Relaxed structures: Pm-3m SrHg(100) on P4/mmm TiAlN2(001) [rock salt (100)]

5 cells of SrHg(100) on 9 of TiAlN2(001), with [02-1] along [100]; the film is strained by −0.7% and −0.7% in the plane and +0.7% along its normal. The learned potential PET-MAD placed the film on the substrate, for up to three pairs of terminations. DFT then relaxed up to 6 Å on each side of the interface, with the rest of the substrate held and the rest of the film rigid, and the same atoms of each slab alone.

The interface (27 Al, 15 Hg, 54 N, 15 Sr and 27 Ti atoms), relaxed in r2SCAN+rVV10:
138
Lattice="8.7701 0 0 0 8.7701 0 0 0 35.84" pbc="T T F"
N 1.457 1.462 6.545
N 4.38 1.462 6.545
N 7.304 1.462 6.545
N 1.457 4.386 6.545
N 4.38 4.386 6.545
N 7.304 4.386 6.545
N 1.457 7.309 6.545
N 4.38 7.309 6.545
N 7.304 7.309 6.545
Al 0 0.003 6.632
Al 2.923 0.003 6.632
Al 5.846 0.003 6.632
Al 0 2.926 6.632
Al 2.923 2.926 6.632
Al 5.846 2.926 6.632
Al 0 5.849 6.632
Al 2.923 5.849 6.632
Al 5.846 5.849 6.632
N -0.001 0 8.71
N 2.923 0 8.71
N 5.846 0 8.71
Ti 1.461 1.462 8.703
Ti 4.385 1.462 8.703
Ti 7.308 1.462 8.703
N -0.001 2.923 8.71
N 2.923 2.923 8.71
N 5.846 2.923 8.71
Ti 1.461 4.385 8.703
Ti 4.385 4.385 8.703
Ti 7.308 4.385 8.703
N -0.001 5.846 8.71
N 2.923 5.846 8.71
N 5.846 5.846 8.71
Ti 1.461 7.308 8.703
Ti 4.385 7.308 8.703
Ti 7.308 7.308 8.703
Al 0 0 10.788
Al 2.923 0 10.788
Al 5.847 0 10.788
N 1.462 1.462 10.788
N 4.385 1.462 10.788
N 7.308 1.462 10.788
Al 0 2.923 10.788
Al 2.923 2.923 10.788
Al 5.847 2.923 10.788
N 1.462 4.385 10.788
N 4.385 4.385 10.788
N 7.308 4.385 10.788
Al 0 5.847 10.788
Al 2.923 5.847 10.788
Al 5.847 5.847 10.788
N 1.462 7.308 10.788
N 4.385 7.308 10.788
N 7.308 7.308 10.788
N 2.925 0.003 12.863
N 5.862 0 12.87
Ti 1.479 1.437 12.89
Ti 4.365 1.442 12.889
Ti 7.312 1.499 12.886
N 0.014 2.914 12.866
N 2.922 2.939 12.87
N 5.834 2.91 12.867
Ti 1.428 4.389 12.886
Ti 4.422 4.385 12.886
Ti 7.305 4.381 12.896
N 2.924 5.829 12.87
N 0.009 5.859 12.867
N 5.836 5.859 12.867
Ti 1.486 7.331 12.89
Ti 4.36 7.328 12.89
Ti 7.307 7.275 12.886
N 8.752 8.768 12.87
Al 2.924 0.003 15.042
Al 5.848 0.001 14.99
N 1.464 1.453 14.979
N 4.376 1.459 14.98
N 7.318 1.465 14.971
Al 0.011 2.92 15
Al 2.922 2.925 14.991
Al 5.842 2.912 15.001
N 1.459 4.394 14.972
N 4.389 4.376 14.971
N 7.307 4.384 14.951
Al 2.924 5.845 14.992
Al 0.004 5.856 14.997
Al 5.837 5.851 14.998
N 1.471 7.313 14.977
N 4.38 7.317 14.978
N 7.299 7.306 14.971
Al 8.767 8.769 14.993
N 5.844 0.019 16.967
N 0.008 2.938 16.983
N 2.904 2.922 16.97
N 5.861 2.915 16.986
N 2.943 5.849 16.97
N 5.838 5.833 16.98
N 8.756 5.855 16.978
N 0.001 8.75 16.972
N 2.921 0.001 17.057
Ti 1.467 1.471 17.14
Ti 4.392 1.456 17.144
Ti 7.302 1.472 17.123
Ti 1.45 4.383 17.126
Ti 4.401 4.392 17.119
Ti 7.311 4.382 17.064
Ti 1.452 7.317 17.132
Ti 4.377 7.301 17.136
Ti 7.312 7.292 17.123
Hg 3.706 3.007 19.641
Hg 5.857 7.978 19.638
Hg 8.717 0.909 19.665
Hg 2.008 5.867 19.663
Hg 7.292 4.465 19.858
Sr 2.895 0.051 21.047
Sr 6.223 1.856 21.477
Sr 1.099 3.405 21.517
Sr 4.666 5.478 21.48
Sr 8.296 7.06 21.519
Hg 7.257 4.446 23.41
Hg 0.251 0.895 23.472
Hg 3.719 2.688 23.476
Hg 2.059 6.21 23.462
Hg 5.499 8.005 23.466
Sr 2.88 0.064 25.473
Sr 6.388 1.818 25.473
Sr 1.126 3.572 25.473
Sr 4.634 5.326 25.473
Sr 8.142 7.08 25.473
Hg 0.246 0.943 27.509
Hg 3.754 2.697 27.509
Hg 7.262 4.451 27.509
Hg 2 6.205 27.509
Hg 5.508 7.959 27.509
Sr 2.879 0.062 29.383
Sr 6.387 1.816 29.383
Sr 1.125 3.57 29.383
Sr 4.633 5.324 29.383
Sr 8.141 7.078 29.383

The strained slab of Pm-3m SrHg(100) alone (15 Hg and 15 Sr atoms), relaxed in r2SCAN+rVV10:
30
Lattice="8.7701 0 0 0 8.7701 0 0 0 23.04" pbc="T T F"
Hg 0.229 0.966 6.59
Hg 3.737 2.72 6.59
Hg 7.245 4.474 6.59
Hg 1.983 6.228 6.59
Hg 5.491 7.982 6.59
Sr 2.861 0.089 8.444
Sr 6.369 1.843 8.444
Sr 1.107 3.597 8.444
Sr 4.615 5.351 8.444
Sr 8.123 7.105 8.444
Hg 0.23 0.967 10.485
Hg 3.738 2.721 10.485
Hg 7.246 4.475 10.485
Hg 1.984 6.229 10.485
Hg 5.492 7.983 10.485
Sr 2.862 0.09 12.478
Sr 6.37 1.844 12.478
Sr 1.108 3.598 12.478
Sr 4.616 5.352 12.478
Sr 8.124 7.106 12.478
Hg 0.228 0.969 14.514
Hg 3.736 2.723 14.514
Hg 7.244 4.477 14.514
Hg 1.982 6.231 14.514
Hg 5.49 7.985 14.514
Sr 2.86 0.088 16.388
Sr 6.368 1.842 16.388
Sr 1.106 3.596 16.388
Sr 4.614 5.35 16.388
Sr 8.122 7.104 16.388

The interface (27 Al, 15 Hg, 54 N, 15 Sr and 27 Ti atoms), relaxed in r2SCAN+rVV10:
138
Lattice="8.7701 0 0 0 8.7701 0 0 0 36" pbc="T T F"
N 2.918 -0.001 6.542
N 5.842 -0.001 6.542
N 8.765 -0.001 6.542
N 2.918 2.923 6.542
N 5.842 2.923 6.542
N 8.765 2.923 6.542
N 2.918 5.846 6.542
N 5.842 5.846 6.542
N 8.765 5.846 6.542
Ti 1.457 1.46 6.592
Ti 4.38 1.46 6.592
Ti 7.303 1.46 6.592
Ti 1.457 4.384 6.592
Ti 4.38 4.384 6.592
Ti 7.303 4.384 6.592
Ti 1.457 7.307 6.592
Ti 4.38 7.307 6.592
Ti 7.303 7.307 6.592
Al 0 0 8.599
Al 2.924 0 8.599
Al 5.847 0 8.599
N 1.46 1.462 8.599
N 4.384 1.462 8.599
N 7.307 1.462 8.599
Al 0 2.924 8.599
Al 2.924 2.924 8.599
Al 5.847 2.924 8.599
N 1.46 4.385 8.599
N 4.384 4.385 8.599
N 7.307 4.385 8.599
Al 0 5.847 8.599
Al 2.924 5.847 8.599
Al 5.847 5.847 8.599
N 1.46 7.309 8.599
N 4.384 7.309 8.599
N 7.307 7.309 8.599
N 0 0 10.679
N 2.923 0 10.679
N 5.847 0 10.679
Ti 1.462 1.462 10.679
Ti 4.385 1.462 10.679
Ti 7.308 1.462 10.679
N 0 2.923 10.679
N 2.923 2.923 10.679
N 5.847 2.923 10.679
Ti 1.462 4.385 10.679
Ti 4.385 4.385 10.679
Ti 7.308 4.385 10.679
N 0 5.847 10.679
N 2.923 5.847 10.679
N 5.847 5.847 10.679
Ti 1.462 7.308 10.679
Ti 4.385 7.308 10.679
Ti 7.308 7.308 10.679
Al 0.001 0 12.798
Al 5.847 0.002 12.795
N 1.457 1.458 12.762
N 4.388 1.456 12.762
N 7.309 1.47 12.775
Al 2.924 2.924 12.801
Al 5.849 2.921 12.784
Al 8.768 2.925 12.776
N 1.457 4.39 12.762
N 4.39 4.39 12.761
N 7.308 4.377 12.775
Al 0 5.847 12.797
Al 2.925 5.849 12.781
Al 5.846 5.847 12.793
N 1.471 7.308 12.774
N 4.377 7.309 12.775
N 7.307 7.309 12.754
Al 2.921 8.768 12.778
N 2.927 2.926 14.799
N 5.857 5.859 14.848
N 8.758 5.861 14.845
Ti 7.298 7.306 14.845
N 5.863 8.765 14.848
N 8.761 8.754 14.846
N 2.913 0.032 14.89
Ti 1.426 1.445 14.874
Ti 4.401 1.416 14.871
Ti 7.322 1.537 14.91
N 0.031 2.929 14.89
N 5.813 2.915 14.888
Ti 7.309 4.314 14.91
Ti 1.429 4.411 14.871
Ti 4.422 4.417 14.868
N 2.928 5.813 14.888
Ti 1.54 7.306 14.909
Ti 4.317 7.318 14.911
Al 2.926 2.928 16.727
Al 8.738 5.854 16.843
Al 8.767 8.738 16.842
Al 5.852 5.876 16.855
Al 5.877 8.769 16.854
Al 2.882 0.047 17.04
N 1.467 1.494 17.023
N 4.353 1.468 17.017
Al 5.797 2.884 17.003
N 1.492 4.387 17.019
N 4.385 4.355 17.013
Al 2.963 5.797 17.018
N 7.309 7.311 16.977
N 7.331 1.423 17.067
Al 0.049 2.966 17.061
N 7.282 4.423 17.067
N 1.423 7.283 17.064
N 4.423 7.331 17.069
Sr 8.017 1.147 19.81
Sr 2.914 2.831 19.759
Sr 6.585 4.588 19.811
Sr 1.2 6.523 19.808
Sr 4.64 7.96 19.813
Hg 2.038 0.282 21.664
Hg 5.49 1.985 21.667
Hg 0.35 3.736 21.654
Hg 3.791 5.423 21.657
Hg 7.307 7.245 21.726
Sr 8.173 1.106 23.702
Sr 2.918 2.858 23.733
Sr 6.431 4.613 23.7
Sr 1.165 6.372 23.701
Sr 4.672 8.113 23.7
Hg 2.041 0.227 25.765
Hg 5.549 1.981 25.765
Hg 0.287 3.735 25.765
Hg 3.795 5.489 25.765
Hg 7.303 7.243 25.765
Sr 8.179 1.099 27.719
Sr 2.917 2.852 27.719
Sr 6.425 4.607 27.719
Sr 1.163 6.361 27.719
Sr 4.671 8.115 27.719
Hg 2.036 0.218 29.616
Hg 5.544 1.972 29.616
Hg 0.282 3.726 29.616
Hg 3.79 5.48 29.616
Hg 7.298 7.234 29.616

The strained slab of Pm-3m SrHg(100) alone (15 Hg and 15 Sr atoms), relaxed in r2SCAN+rVV10:
30
Lattice="8.7701 0 0 0 8.7701 0 0 0 23.04" pbc="T T F"
Sr 8.177 1.111 6.649
Sr 2.915 2.865 6.649
Sr 6.423 4.619 6.649
Sr 1.161 6.373 6.649
Sr 4.669 8.127 6.649
Hg 2.038 0.234 8.493
Hg 5.546 1.988 8.493
Hg 0.284 3.742 8.493
Hg 3.792 5.496 8.493
Hg 7.3 7.25 8.493
Sr 8.177 1.111 10.513
Sr 2.915 2.865 10.513
Sr 6.423 4.619 10.513
Sr 1.161 6.373 10.513
Sr 4.669 8.127 10.513
Hg 2.038 0.235 12.536
Hg 5.545 1.989 12.536
Hg 0.283 3.743 12.536
Hg 3.792 5.497 12.536
Hg 7.3 7.251 12.536
Sr 8.176 1.106 14.49
Sr 2.914 2.86 14.49
Sr 6.422 4.614 14.49
Sr 1.16 6.368 14.49
Sr 4.668 8.122 14.49
Hg 2.033 0.225 16.387
Hg 5.541 1.98 16.387
Hg 0.279 3.733 16.387
Hg 3.787 5.487 16.387
Hg 7.295 7.241 16.387

The interface (27 Al, 15 Hg, 54 N, 15 Sr and 27 Ti atoms), relaxed in r2SCAN+rVV10:
138
Lattice="8.7701 0 0 0 8.7701 0 0 0 38.4" pbc="T T F"
N 1.457 1.462 7.493
N 4.38 1.462 7.493
N 7.304 1.462 7.493
N 1.457 4.386 7.493
N 4.38 4.386 7.493
N 7.304 4.386 7.493
N 1.457 7.309 7.493
N 4.38 7.309 7.493
N 7.304 7.309 7.493
Al 0 0.003 7.58
Al 2.923 0.003 7.58
Al 5.846 0.003 7.58
Al 0 2.926 7.58
Al 2.923 2.926 7.58
Al 5.846 2.926 7.58
Al 0 5.849 7.58
Al 2.923 5.849 7.58
Al 5.846 5.849 7.58
N -0.001 0 9.658
N 2.923 0 9.658
N 5.846 0 9.658
Ti 1.461 1.462 9.652
Ti 4.385 1.462 9.652
Ti 7.308 1.462 9.652
N -0.001 2.923 9.658
N 2.923 2.923 9.658
N 5.846 2.923 9.658
Ti 1.461 4.385 9.652
Ti 4.385 4.385 9.652
Ti 7.308 4.385 9.652
N -0.001 5.846 9.658
N 2.923 5.846 9.658
N 5.846 5.846 9.658
Ti 1.461 7.308 9.652
Ti 4.385 7.308 9.652
Ti 7.308 7.308 9.652
Al 0 0 11.736
Al 2.923 0 11.736
Al 5.847 0 11.736
N 1.462 1.462 11.736
N 4.385 1.462 11.736
N 7.308 1.462 11.736
Al 0 2.923 11.736
Al 2.923 2.923 11.736
Al 5.847 2.923 11.736
N 1.462 4.385 11.736
N 4.385 4.385 11.736
N 7.308 4.385 11.736
Al 0 5.847 11.736
Al 2.923 5.847 11.736
Al 5.847 5.847 11.736
N 1.462 7.308 11.736
N 4.385 7.308 11.736
N 7.308 7.308 11.736
N 8.769 0.031 13.82
Ti 1.489 1.437 13.83
Ti 7.279 1.438 13.83
Ti 4.386 1.514 13.835
N 2.894 2.923 13.82
N 5.877 2.926 13.82
N 8.769 2.922 13.824
Ti 4.382 4.328 13.835
Ti 1.486 4.408 13.83
Ti 7.288 4.415 13.83
N 0.002 5.818 13.82
N 2.937 5.86 13.824
N 5.832 5.858 13.824
Ti 1.406 7.308 13.835
Ti 4.387 7.312 13.832
Ti 7.362 7.304 13.835
N 2.934 8.756 13.824
N 5.835 8.757 13.824
Al 2.917 0.01 15.93
Al 5.856 0.007 15.931
N 1.472 1.448 15.912
N 4.384 1.481 15.934
N 7.293 1.452 15.912
Al 0.001 2.924 15.871
N 1.475 4.395 15.912
N 4.386 4.364 15.932
N 7.3 4.401 15.912
Al 2.913 5.84 15.927
Al 5.855 5.836 15.928
N 1.442 7.307 15.933
N 4.386 7.31 15.899
N 7.328 7.309 15.933
Al 2.937 2.915 15.971
Al 5.832 2.932 15.968
Al 0.008 5.861 15.972
Al 8.762 8.756 15.967
N 0 2.923 17.829
Ti 4.387 7.306 17.917
N 8.754 0.014 18.04
Ti 1.433 1.463 17.996
Ti 7.312 1.493 17.993
N 2.909 2.908 18.045
N 5.859 2.94 18.041
Ti 1.459 4.357 17.999
Ti 7.339 4.38 17.997
N 0.016 5.834 18.046
N 5.838 5.846 17.957
N 2.923 5.856 17.954
N 2.933 8.769 17.962
N 5.847 8.761 17.965
Ti 4.424 1.451 18.093
Ti 4.344 4.399 18.084
Ti 1.473 7.349 18.087
Ti 7.295 7.269 18.09
Sr 8.006 0.277 21.082
Sr 2.647 2.232 21.079
Sr 6.069 3.693 21.082
Sr 0.697 5.624 21.079
Sr 4.338 7.354 21.202
Hg 5.247 1.171 22.999
Hg 8.738 2.955 23.008
Hg 3.459 4.752 23
Hg 6.941 6.451 22.998
Hg 1.752 8.239 23.002
Sr 7.868 0.326 25.018
Sr 2.6 2.093 25.016
Sr 6.103 3.828 25.017
Sr 0.833 5.593 25.015
Sr 4.35 7.345 25.07
Hg 5.228 1.206 27.094
Hg 8.736 2.96 27.094
Hg 3.473 4.714 27.094
Hg 6.981 6.468 27.094
Hg 1.719 8.222 27.094
Sr 7.858 0.323 29.048
Sr 2.596 2.077 29.048
Sr 6.104 3.831 29.048
Sr 0.842 5.585 29.048
Sr 4.35 7.339 29.048
Hg 5.223 1.196 30.945
Hg 8.731 2.95 30.945
Hg 3.469 4.705 30.945
Hg 6.977 6.458 30.945
Hg 1.715 8.213 30.945
